Relaxed structures from a DFT study of these cases:
- MoCl5 adsorbed on a full inhibitor layer of acetic acid (bound by AcOH → C2H3O2* + ½ H2; 7.2 per nm²) on bare Pt(111)
- the reaction MoCl5 → MoCl4* + Cl* at a full inhibitor layer of acetic acid (bound by AcOH → C2H3O2* + ½ H2; 7.2 per nm²) on bare Pt(111)
- the reaction [C2H3O2]* + MoCl5 → Cl* + [C2H3O2]MoCl4* at a full inhibitor layer of acetic acid (bound by AcOH → C2H3O2* + ½ H2; 7.2 per nm²) on bare Pt(111)
- MoCl5 adsorbed on a full inhibitor layer of acetic acid (bound by AcOH → C2H3O2* + ½ H2; 7.2 per nm²), less one molecule per cell, on bare Pt(111)
- the reaction [C2H3O2]* + MoCl5 → Cl* + [C2H3O2]MoCl4* at a full inhibitor layer of acetic acid (bound by AcOH → C2H3O2* + ½ H2; 7.2 per nm²), less one molecule per cell, on bare Pt(111)
- the reaction MoCl5 → MoCl4* + Cl* at a full inhibitor layer of acetic acid (bound by AcOH → C2H3O2* + ½ H2; 7.2 per nm²), less one molecule per cell, on bare Pt(111)

They can include metastable forms and reference structures, such as a clean host or a free molecule. Learned potentials proposed many of the starting structures, and made any amorphous part.

A slab (C24Cl5H36MoO24Pt100, net moment 1.8 μB), relaxed in r2SCAN+rVV10 with the first 50 atoms held:
190
Lattice="13.878 0 0 -6.939 12.0187 0 0 0 30" pbc="T T F"
Pt 0 1.602 6
Pt 2.776 1.602 6
Pt 5.551 1.602 6
Pt 8.327 1.602 6
Pt 11.102 1.602 6
Pt -1.388 4.006 6
Pt 1.388 4.006 6
Pt 4.163 4.006 6
Pt 6.939 4.006 6
Pt 9.715 4.006 6
Pt -2.776 6.41 6
Pt 0 6.41 6
Pt 2.776 6.41 6
Pt 5.551 6.41 6
Pt 8.327 6.41 6
Pt -4.163 8.814 6
Pt -1.388 8.814 6
Pt 1.388 8.814 6
Pt 4.163 8.814 6
Pt 6.939 8.814 6
Pt -5.551 11.217 6
Pt -2.776 11.217 6
Pt 0 11.217 6
Pt 2.776 11.217 6
Pt 5.551 11.217 6
Pt 1.388 0.801 8.266
Pt 4.163 0.801 8.266
Pt 6.939 0.801 8.266
Pt 9.715 0.801 8.266
Pt 12.49 0.801 8.266
Pt 0 3.205 8.266
Pt 2.776 3.205 8.266
Pt 5.551 3.205 8.266
Pt 8.327 3.205 8.266
Pt 11.102 3.205 8.266
Pt -1.388 5.609 8.266
Pt 1.388 5.609 8.266
Pt 4.163 5.609 8.266
Pt 6.939 5.609 8.266
Pt 9.715 5.609 8.266
Pt -2.776 8.012 8.266
Pt 0 8.012 8.266
Pt 2.776 8.012 8.266
Pt 5.551 8.012 8.266
Pt 8.327 8.012 8.266
Pt -4.163 10.416 8.266
Pt -1.388 10.416 8.266
Pt 1.388 10.416 8.266
Pt 4.163 10.416 8.266
Pt 6.939 10.416 8.266
Pt 0.008 0.034 10.517
Pt -1.376 2.398 10.511
Pt 1.423 2.405 10.509
Pt 4.171 2.441 10.502
Pt 6.932 2.386 10.542
Pt 9.695 2.385 10.543
Pt 2.748 4.828 10.548
Pt 5.559 4.808 10.517
Pt 8.31 4.817 10.51
Pt 11.078 4.779 10.545
Pt -1.416 7.232 10.509
Pt 1.33 7.192 10.519
Pt 6.9 7.203 10.511
Pt 9.71 7.177 10.498
Pt -2.775 9.622 10.465
Pt 2.762 9.592 10.51
Pt 8.289 9.627 10.483
Pt -4.154 12.006 10.536
Pt -1.38 12.016 10.53
Pt 1.421 11.991 10.517
Pt -0.042 4.798 10.55
Pt 4.13 7.22 10.557
Pt 0.008 9.619 10.57
Pt 5.547 9.61 10.552
Pt 4.189 12.016 10.551
Pt -4.21 8.814 12.676
Pt 8.276 1.539 12.811
Pt 0.023 1.644 12.809
Pt 2.791 1.629 12.766
Pt 5.509 1.606 12.783
Pt 11.081 1.565 12.797
Pt -1.533 3.956 12.831
Pt 1.306 4.025 12.795
Pt 6.89 4.007 12.798
Pt 9.594 3.977 12.801
Pt 4.116 4.066 12.798
Pt -2.877 6.416 12.8
Pt -0.164 6.374 12.812
Pt 2.64 6.429 12.81
Pt 5.463 6.414 12.819
Pt 8.268 6.441 12.787
Pt -1.459 8.826 12.803
Pt 1.312 8.798 12.825
Pt 4.125 8.811 12.823
Pt 6.901 8.791 12.802
Pt -5.548 11.212 12.787
Pt -2.815 11.18 12.793
Pt -0.011 11.202 12.819
Pt 2.803 11.18 12.797
Pt 5.611 11.233 12.814
O 3.04 1.575 14.81
O 5.303 1.59 14.841
O 11.128 1.703 14.843
O 1.293 3.884 14.837
O -5.689 11.197 14.847
O 8.211 1.317 14.878
O 0.276 1.863 14.918
O -1.727 3.723 14.935
O 7.112 4.001 14.873
O 9.374 4.023 14.864
O 4.209 4.264 14.866
O 5.33 6.235 14.892
O -0.44 6.323 14.888
O -2.705 6.406 14.863
O 2.461 6.578 14.87
O 8.271 6.679 14.869
O 1.347 8.55 14.899
O 7.099 8.612 14.883
O -1.624 9.001 14.887
O 4.14 9.063 14.894
O -2.786 10.939 14.871
O 3.012 11.028 14.861
O 5.925 11.298 14.887
O 0.141 11.372 14.885
C 7.675 0.32 15.442
C 4.164 1.544 15.384
C 11.585 2.714 15.445
C 0.846 2.865 15.437
C 8.244 4.042 15.429
C 4.743 5.256 15.439
C -1.58 6.353 15.432
C 1.853 7.526 15.44
C 7.728 7.668 15.434
C -2.244 9.952 15.442
C 3.629 10.086 15.433
C 7.068 11.259 15.425
C 7.75 0.293 16.937
C 4.119 1.453 16.869
C 11.453 2.658 16.939
C 0.994 2.909 16.929
C 8.254 4.1 16.926
C 4.66 5.259 16.935
C -1.595 6.336 16.932
C 1.752 7.42 16.934
C 7.869 7.753 16.927
C -2.373 9.88 16.936
C 3.741 10.202 16.925
C 7.098 11.274 16.924
H 8.776 0.494 17.246
H 4.976 0.9 17.247
H 3.195 0.974 17.176
H 10.481 2.239 17.194
H 1.954 3.346 17.192
H 3.625 5.107 17.24
H 1.388 6.425 17.19
H 8.413 8.666 17.177
H -2.886 8.954 17.2
H 4.12 11.194 17.167
H 13.406 0.062 17.295
H 12.222 1.992 17.333
H 4.141 2.461 17.288
H 8.139 3.088 17.318
H 0.217 3.557 17.339
H 5.24 4.427 17.338
H 9.195 4.513 17.281
H 7.415 4.69 17.286
H -0.939 5.546 17.295
H -2.608 6.193 17.302
H 5.035 6.194 17.345
H 8.402 6.891 17.317
H -1.205 7.286 17.297
H 1.089 8.184 17.332
H 4.402 9.434 17.322
H 6.685 10.335 17.292
H -2.925 10.727 17.333
H -5.763 11.394 17.291
H 0.482 11.354 17.332
H 7.117 1.078 17.355
H 0.905 1.923 17.377
H 11.572 3.641 17.385
H 2.745 7.533 17.369
H 6.88 7.82 17.383
H -1.383 9.851 17.392
H 2.751 10.101 17.369
Cl 6.122 2.702 19.427
Cl 2.621 0.258 19.688
Cl 3.052 3.446 20.081
Cl -1.191 11.601 20.154
Mo 4.404 1.52 20.402
Cl 4.488 1.625 22.614

A slab (C24Cl5H36MoO24Pt100, net moment 1.8 μB), relaxed in r2SCAN+rVV10 with the first 50 atoms held:
190
Lattice="13.878 0 0 -6.939 12.0187 0 0 0 30" pbc="T T F"
Pt 0 1.602 6
Pt 2.776 1.602 6
Pt 5.551 1.602 6
Pt 8.327 1.602 6
Pt 11.102 1.602 6
Pt -1.388 4.006 6
Pt 1.388 4.006 6
Pt 4.163 4.006 6
Pt 6.939 4.006 6
Pt 9.715 4.006 6
Pt -2.776 6.41 6
Pt 0 6.41 6
Pt 2.776 6.41 6
Pt 5.551 6.41 6
Pt 8.327 6.41 6
Pt -4.163 8.814 6
Pt -1.388 8.814 6
Pt 1.388 8.814 6
Pt 4.163 8.814 6
Pt 6.939 8.814 6
Pt -5.551 11.217 6
Pt -2.776 11.217 6
Pt 0 11.217 6
Pt 2.776 11.217 6
Pt 5.551 11.217 6
Pt 1.388 0.801 8.266
Pt 4.163 0.801 8.266
Pt 6.939 0.801 8.266
Pt 9.715 0.801 8.266
Pt 12.49 0.801 8.266
Pt 0 3.205 8.266
Pt 2.776 3.205 8.266
Pt 5.551 3.205 8.266
Pt 8.327 3.205 8.266
Pt 11.102 3.205 8.266
Pt -1.388 5.609 8.266
Pt 1.388 5.609 8.266
Pt 4.163 5.609 8.266
Pt 6.939 5.609 8.266
Pt 9.715 5.609 8.266
Pt -2.776 8.012 8.266
Pt 0 8.012 8.266
Pt 2.776 8.012 8.266
Pt 5.551 8.012 8.266
Pt 8.327 8.012 8.266
Pt -4.163 10.416 8.266
Pt -1.388 10.416 8.266
Pt 1.388 10.416 8.266
Pt 4.163 10.416 8.266
Pt 6.939 10.416 8.266
Pt 0.016 0.035 10.518
Pt 5.565 0 10.532
Pt -1.368 2.4 10.511
Pt 1.431 2.405 10.511
Pt 4.178 2.441 10.503
Pt 6.937 2.389 10.544
Pt 9.701 2.387 10.544
Pt 5.565 4.809 10.518
Pt 8.317 4.819 10.511
Pt 11.083 4.782 10.546
Pt -1.41 7.235 10.509
Pt 1.337 7.193 10.52
Pt 6.906 7.204 10.514
Pt 9.715 7.181 10.499
Pt -2.768 9.625 10.465
Pt 2.768 9.593 10.513
Pt 8.295 9.627 10.484
Pt -4.148 12.007 10.539
Pt 1.428 11.994 10.517
Pt 11.135 0 10.553
Pt -0.035 4.798 10.552
Pt 2.756 4.828 10.55
Pt 4.137 7.221 10.558
Pt 0.015 9.622 10.571
Pt 5.553 9.613 10.553
Pt -4.187 8.821 12.677
Pt 8.302 1.549 12.812
Pt 2.812 1.634 12.769
Pt 5.532 1.618 12.786
Pt 11.102 1.573 12.798
Pt 0.042 1.653 12.811
Pt -1.505 3.965 12.831
Pt 1.328 4.036 12.797
Pt 6.912 4.014 12.8
Pt 9.618 3.988 12.801
Pt 4.132 4.076 12.8
Pt -2.853 6.422 12.799
Pt -0.138 6.388 12.812
Pt 2.665 6.442 12.812
Pt 5.487 6.421 12.821
Pt 8.289 6.448 12.79
Pt -1.435 8.836 12.804
Pt 1.337 8.808 12.826
Pt 4.151 8.822 12.825
Pt 6.928 8.799 12.802
Pt -5.523 11.223 12.79
Pt -2.789 11.188 12.794
Pt 0.012 11.213 12.819
Pt 2.827 11.187 12.798
Pt 5.635 11.239 12.816
O 3.056 1.584 14.815
O 5.319 1.6 14.842
O 11.144 1.713 14.843
O 1.308 3.895 14.839
O -5.671 11.204 14.849
O 8.226 1.328 14.878
O 0.292 1.872 14.921
O -1.713 3.734 14.933
O 7.129 4.012 14.875
O 9.391 4.032 14.864
O 4.224 4.272 14.868
O 5.343 6.244 14.894
O -0.423 6.332 14.887
O -2.689 6.417 14.862
O 2.476 6.588 14.871
O 8.284 6.688 14.873
O 1.362 8.561 14.9
O 7.11 8.621 14.883
O -1.609 9.008 14.887
O 4.156 9.071 14.896
O -2.772 10.946 14.872
O 3.028 11.037 14.865
O 5.942 11.308 14.89
O 0.157 11.382 14.883
C 7.688 0.331 15.441
C 4.181 1.553 15.387
C 11.602 2.725 15.444
C 0.862 2.874 15.439
C 8.262 4.049 15.43
C 4.757 5.265 15.441
C -1.563 6.362 15.431
C 1.869 7.537 15.441
C 7.733 7.673 15.436
C -2.229 9.958 15.442
C 3.645 10.095 15.435
C 7.086 11.268 15.427
C 7.763 0.304 16.936
C 4.142 1.464 16.872
C 11.472 2.668 16.938
C 1.016 2.916 16.93
C 8.277 4.1 16.926
C 4.676 5.268 16.937
C -1.578 6.344 16.931
C 1.768 7.429 16.934
C 7.856 7.753 16.932
C -2.358 9.884 16.935
C 3.758 10.209 16.927
C 7.118 11.283 16.926
H 8.795 0.471 17.245
H 4.991 0.891 17.242
H 3.21 1.006 17.187
H 10.507 2.237 17.195
H 1.979 3.351 17.19
H 3.64 5.121 17.241
H 1.401 6.436 17.189
H 8.443 8.638 17.188
H -2.872 8.958 17.196
H 4.141 11.199 17.171
H 13.416 0.062 17.298
H 12.251 2.013 17.332
H 4.192 2.47 17.291
H 8.204 3.082 17.313
H 0.242 3.564 17.344
H 5.252 4.434 17.341
H 9.205 4.545 17.277
H 7.419 4.657 17.296
H -0.918 5.556 17.293
H -2.59 6.196 17.3
H 5.054 6.202 17.346
H 8.34 6.867 17.331
H -1.192 7.295 17.297
H 1.108 8.196 17.333
H 4.415 9.439 17.324
H 6.717 10.338 17.293
H -2.911 10.73 17.333
H -5.744 11.415 17.291
H 0.464 11.377 17.334
H 7.156 1.11 17.351
H 0.928 1.929 17.377
H 11.58 3.653 17.383
H 2.762 7.538 17.37
H 6.865 7.873 17.372
H -1.369 9.853 17.394
H 2.767 10.112 17.371
Cl 6.159 2.691 19.43
Cl 2.727 0.142 19.68
Cl 3.065 3.343 20.076
Cl -1.066 11.576 20.154
Mo 4.472 1.456 20.395
Cl 4.548 1.562 22.607

A slab (C24Cl5H36MoO24Pt100, net moment 2.4 μB), relaxed in r2SCAN+rVV10 with the first 50 atoms held:
190
Lattice="13.878 0 0 -6.939 12.0187 0 0 0 30" pbc="T T F"
Pt 0 1.602 6
Pt 2.776 1.602 6
Pt 5.551 1.602 6
Pt 8.327 1.602 6
Pt 11.102 1.602 6
Pt -1.388 4.006 6
Pt 1.388 4.006 6
Pt 4.163 4.006 6
Pt 6.939 4.006 6
Pt 9.715 4.006 6
Pt -2.776 6.41 6
Pt 0 6.41 6
Pt 2.776 6.41 6
Pt 5.551 6.41 6
Pt 8.327 6.41 6
Pt -4.163 8.814 6
Pt -1.388 8.814 6
Pt 1.388 8.814 6
Pt 4.163 8.814 6
Pt 6.939 8.814 6
Pt -5.551 11.217 6
Pt -2.776 11.217 6
Pt 0 11.217 6
Pt 2.776 11.217 6
Pt 5.551 11.217 6
Pt 1.388 0.801 8.266
Pt 4.163 0.801 8.266
Pt 6.939 0.801 8.266
Pt 9.715 0.801 8.266
Pt 12.49 0.801 8.266
Pt 0 3.205 8.266
Pt 2.776 3.205 8.266
Pt 5.551 3.205 8.266
Pt 8.327 3.205 8.266
Pt 11.102 3.205 8.266
Pt -1.388 5.609 8.266
Pt 1.388 5.609 8.266
Pt 4.163 5.609 8.266
Pt 6.939 5.609 8.266
Pt 9.715 5.609 8.266
Pt -2.776 8.012 8.266
Pt 0 8.012 8.266
Pt 2.776 8.012 8.266
Pt 5.551 8.012 8.266
Pt 8.327 8.012 8.266
Pt -4.163 10.416 8.266
Pt -1.388 10.416 8.266
Pt 1.388 10.416 8.266
Pt 4.163 10.416 8.266
Pt 6.939 10.416 8.266
Pt 0.029 0.014 10.503
Pt 5.553 0.006 10.477
Pt -1.374 2.393 10.505
Pt 1.426 2.402 10.518
Pt 4.173 2.444 10.514
Pt 6.94 2.392 10.539
Pt 9.695 2.397 10.547
Pt 2.75 4.825 10.546
Pt 5.568 4.807 10.51
Pt 8.324 4.844 10.506
Pt 11.066 4.803 10.536
Pt -1.425 7.236 10.509
Pt 1.331 7.188 10.509
Pt 4.136 7.226 10.542
Pt 6.915 7.21 10.499
Pt -2.834 9.591 10.533
Pt 0.001 9.617 10.494
Pt 2.771 9.596 10.502
Pt 5.581 9.612 10.538
Pt -4.149 12.009 10.535
Pt 1.431 12 10.501
Pt 4.201 12.014 10.547
Pt -0.048 4.794 10.556
Pt -4.168 7.25 10.584
Pt -5.52 9.592 10.571
Pt -1.414 8.835 12.734
Pt -2.789 11.198 12.721
Pt 0.016 11.19 12.697
Pt 8.295 1.526 12.819
Pt 2.817 1.598 12.797
Pt 5.529 1.619 12.788
Pt 11.087 1.57 12.786
Pt 0.027 1.675 12.805
Pt -1.49 3.942 12.821
Pt 1.347 4.03 12.8
Pt 6.896 3.987 12.787
Pt 9.604 3.994 12.798
Pt 4.126 4.083 12.799
Pt -2.842 6.442 12.77
Pt -0.145 6.389 12.803
Pt 2.666 6.432 12.794
Pt 5.516 6.436 12.773
Pt 8.323 6.463 12.758
Pt 1.375 8.797 12.786
Pt 4.144 8.829 12.803
Pt 6.978 8.799 12.756
Pt -5.503 11.204 12.755
Pt 2.839 11.193 12.787
Pt 5.651 11.236 12.795
O 11.115 1.686 14.825
O 1.301 3.902 14.842
O -2.677 6.289 14.809
O 5.363 6.308 14.838
O 2.476 6.607 14.847
O 8.239 6.665 14.826
O 7.117 8.624 14.812
O -5.663 11.258 14.79
O -0.008 11.304 14.815
O 8.147 1.168 14.931
O 3.073 1.615 14.874
O 5.331 1.639 14.867
O 0.286 1.879 14.918
O -1.733 3.699 14.933
O 7.095 3.988 14.862
O 9.357 3.989 14.871
O 4.224 4.351 14.867
O -0.42 6.384 14.877
O 1.346 8.57 14.87
O 4.16 9.081 14.879
O 2.991 11.021 14.855
O 5.95 11.293 14.859
Cl -3.678 8.994 14.971
Pt -1.807 10.166 14.987
C 4.202 1.73 15.432
C 11.569 2.696 15.434
C 0.841 2.886 15.441
C 8.224 3.999 15.426
C 4.754 5.36 15.409
C -1.57 6.338 15.408
C 1.851 7.546 15.417
C 7.675 7.647 15.387
C 3.63 10.091 15.422
C 7.102 11.283 15.383
C 7.544 0.218 15.47
C 4.19 2.039 16.894
C 11.395 2.632 16.924
C 0.944 2.934 16.937
C 8.213 3.994 16.926
C 4.652 5.452 16.904
C -1.625 6.378 16.902
C 1.727 7.43 16.903
C 7.703 7.694 16.885
C 3.74 10.209 16.915
C 7.167 11.293 16.878
C 7.557 0.107 16.956
H 3.744 3.024 16.997
H 10.39 2.275 17.14
H 1.413 6.416 17.147
H 1.658 3.699 17.233
H 3.616 5.293 17.2
H -2.631 6.155 17.248
H 4.993 6.425 17.247
H -1.356 7.383 17.241
H 8.434 8.446 17.192
H 4.114 11.205 17.153
H -5.676 11.351 17.204
H 13.54 0.123 17.261
H 8.511 0.475 17.332
H 12.098 1.902 17.328
H 1.246 1.971 17.347
H 5.2 2.062 17.295
H 8.152 2.956 17.262
H -0.029 3.201 17.347
H 9.123 4.443 17.316
H 7.34 4.522 17.298
H -0.9 5.683 17.325
H 7.997 6.735 17.301
H 6.725 7.993 17.26
H 1.013 8.149 17.297
H 4.41 9.449 17.312
H 6.709 10.381 17.259
Cl -2.632 10.871 17.274
H 0.445 11.101 17.281
H 6.756 0.723 17.369
H 11.564 3.601 17.388
H 5.255 4.667 17.36
H 2.704 7.601 17.358
H 2.752 10.098 17.363
H 3.577 1.342 17.46
Cl -0.312 9.332 19.096
O 2.491 0.71 19.208
Mo -2.577 10.019 19.409
Cl -3.28 7.888 19.715
O -4.538 10.542 19.695
C -5.027 11.754 19.673
H 0.079 0.792 20.035
H 6.846 11.026 19.965
C -6.403 11.856 20.285
Cl -2.011 11.276 21.191
H -6.305 11.784 21.37

A slab (C24Cl5H36MoO24Pt100, net moment 2.4 μB), relaxed in r2SCAN+rVV10 with the first 50 atoms held:
190
Lattice="13.878 0 0 -6.939 12.0187 0 0 0 30" pbc="T T F"
Pt 0 1.602 6
Pt 2.776 1.602 6
Pt 5.551 1.602 6
Pt 8.327 1.602 6
Pt 11.102 1.602 6
Pt -1.388 4.006 6
Pt 1.388 4.006 6
Pt 4.163 4.006 6
Pt 6.939 4.006 6
Pt 9.715 4.006 6
Pt -2.776 6.41 6
Pt 0 6.41 6
Pt 2.776 6.41 6
Pt 5.551 6.41 6
Pt 8.327 6.41 6
Pt -4.163 8.814 6
Pt -1.388 8.814 6
Pt 1.388 8.814 6
Pt 4.163 8.814 6
Pt 6.939 8.814 6
Pt -5.551 11.217 6
Pt -2.776 11.217 6
Pt 0 11.217 6
Pt 2.776 11.217 6
Pt 5.551 11.217 6
Pt 1.388 0.801 8.266
Pt 4.163 0.801 8.266
Pt 6.939 0.801 8.266
Pt 9.715 0.801 8.266
Pt 12.49 0.801 8.266
Pt 0 3.205 8.266
Pt 2.776 3.205 8.266
Pt 5.551 3.205 8.266
Pt 8.327 3.205 8.266
Pt 11.102 3.205 8.266
Pt -1.388 5.609 8.266
Pt 1.388 5.609 8.266
Pt 4.163 5.609 8.266
Pt 6.939 5.609 8.266
Pt 9.715 5.609 8.266
Pt -2.776 8.012 8.266
Pt 0 8.012 8.266
Pt 2.776 8.012 8.266
Pt 5.551 8.012 8.266
Pt 8.327 8.012 8.266
Pt -4.163 10.416 8.266
Pt -1.388 10.416 8.266
Pt 1.388 10.416 8.266
Pt 4.163 10.416 8.266
Pt 6.939 10.416 8.266
Pt 0.044 0.007 10.505
Pt -1.362 2.392 10.498
Pt 1.438 2.392 10.513
Pt 4.177 2.432 10.512
Pt 6.938 2.39 10.528
Pt 9.705 2.401 10.534
Pt 2.758 4.822 10.543
Pt 5.569 4.806 10.511
Pt 8.326 4.846 10.502
Pt 11.071 4.809 10.533
Pt -1.419 7.239 10.507
Pt 1.337 7.186 10.515
Pt 6.913 7.208 10.506
Pt -2.827 9.593 10.546
Pt 0.002 9.613 10.505
Pt 2.773 9.591 10.502
Pt 5.584 9.611 10.537
Pt -1.386 12.013 10.484
Pt 1.433 11.997 10.491
Pt 4.208 12.015 10.54
Pt -0.04 4.794 10.551
Pt 4.141 7.223 10.551
Pt -4.167 7.253 10.574
Pt -5.517 9.59 10.572
Pt -4.135 11.991 10.554
Pt 0.034 11.188 12.7
Pt 8.33 1.55 12.772
Pt 2.837 1.568 12.795
Pt 5.549 1.614 12.786
Pt 11.111 1.574 12.774
Pt 0.048 1.665 12.792
Pt -1.468 3.956 12.805
Pt 1.359 4.029 12.784
Pt 6.914 3.989 12.776
Pt 9.636 4.023 12.786
Pt 4.132 4.055 12.791
Pt -0.138 6.4 12.804
Pt 2.681 6.421 12.801
Pt 5.52 6.42 12.798
Pt -2.848 6.476 12.762
Pt 8.327 6.481 12.757
Pt -1.43 8.819 12.754
Pt 1.379 8.787 12.8
Pt 4.153 8.812 12.806
Pt 6.983 8.803 12.761
Pt -5.467 11.182 12.772
Pt -2.743 11.162 12.788
Pt 2.851 11.186 12.773
Pt 5.663 11.23 12.783
O 8.231 1.26 14.85
O 11.141 1.706 14.82
O 1.327 3.899 14.824
O -2.698 6.344 14.79
O 8.265 6.681 14.823
O 7.127 8.632 14.818
O 3.011 11.021 14.848
O -5.686 11.264 14.807
O 5.928 11.308 14.845
O 0.111 11.37 14.826
O 3.079 1.526 14.873
O 5.34 1.57 14.872
O 0.299 1.884 14.914
O -1.707 3.72 14.911
O 7.124 3.979 14.85
O 9.386 4.021 14.864
O 4.239 4.252 14.853
O 5.359 6.226 14.881
O -0.437 6.359 14.881
O 2.489 6.578 14.858
O 1.365 8.545 14.894
O 4.171 9.075 14.875
Pt -1.71 10.236 15.05
Cl -3.62 9.161 15.29
C 7.668 0.306 15.428
C 4.208 1.509 15.434
C 11.605 2.715 15.42
C 0.861 2.891 15.425
C 8.252 4.02 15.414
C 4.777 5.244 15.421
C -1.594 6.315 15.397
C 1.866 7.516 15.432
C 7.698 7.659 15.387
C 3.648 10.09 15.416
C 7.074 11.312 15.383
C 7.773 0.274 16.915
C 4.22 1.341 16.922
C 11.478 2.653 16.916
C 0.977 2.967 16.92
C 8.227 4.042 16.916
C 4.689 5.235 16.92
C -1.678 6.266 16.886
C 1.746 7.38 16.922
C 7.725 7.699 16.886
C 3.764 10.2 16.909
C 7.112 11.358 16.879
H 4.444 0.293 17.14
H 1.419 6.365 17.148
H 8.6 0.909 17.222
H 10.503 2.244 17.171
H 1.943 3.396 17.179
H 3.635 5.268 17.197
H -2.663 5.921 17.193
H 8.398 8.5 17.199
H 4 11.232 17.167
H -5.786 11.682 17.216
H 6.839 0.64 17.347
H 12.24 1.972 17.299
H 8.067 3.021 17.269
H 0.203 3.642 17.29
H 5.105 4.302 17.299
H 9.166 4.419 17.312
H 7.395 4.65 17.261
H -0.89 5.638 17.299
H 8.09 6.761 17.293
H -1.538 7.277 17.268
H 6.723 7.918 17.258
H 1.038 8.101 17.324
H 4.532 9.526 17.282
Cl -1.042 9.717 17.339
H 6.932 10.353 17.261
H 0.976 11.274 17.263
H 6.325 12.01 17.253
H 3.253 1.571 17.358
H 0.854 1.991 17.382
H 5 1.952 17.374
H 11.613 3.632 17.367
H 5.211 6.086 17.351
H 2.728 7.528 17.373
H 2.806 9.943 17.363
Cl -4.002 10.463 18.874
O 5.523 0.077 19.603
Mo -1.94 9.967 19.692
H 7.454 1.786 19.811
H 8.705 0.512 20.015
Cl -1.636 7.729 20.012
C -0.236 11.818 19.962
O 0.047 10.579 20.064
C 7.707 0.844 20.293
H 7.693 0.994 21.376
Cl -2.491 10.293 21.914
